Relaxed crystal structures

MoC (Fm-3m), no spin, relaxed in r2SCAN:
{"group": "Fm-3m", "cell": {"a": 4.36}, "sites": [["Mo", "4b", 0.5, 0.5, 0.5], ["C", "4a", 0, 0, 0]]}

Mo8BC7 (Fm-3m), no spin, relaxed in r2SCAN:
{"group": "Fm-3m", "cell": {"a": 8.743}, "sites": [["B", "4a", 0, 0, 0], ["C", "4b", 0.5, 0.5, 0.5], ["C", "24d", 0, 0.25, 0.25], ["Mo", "8c", 0.25, 0.25, 0.25], ["Mo", "24e", 0.252, 0, 0]]}

Ti2Mo2C3 (C2/m), relaxed in LDA:
{"group": "C2/m", "cell": {"a": 9.916, "b": 3.003, "c": 5.203, "beta": 101.14}, "sites": [["Ti", "4i", 0.3748, 0, 0.1226], ["Mo", "4i", 0.132, 0, 0.3645], ["C", "2a", 0, 0, 0], ["C", "4i", 0.2501, 0, 0.7541]]}
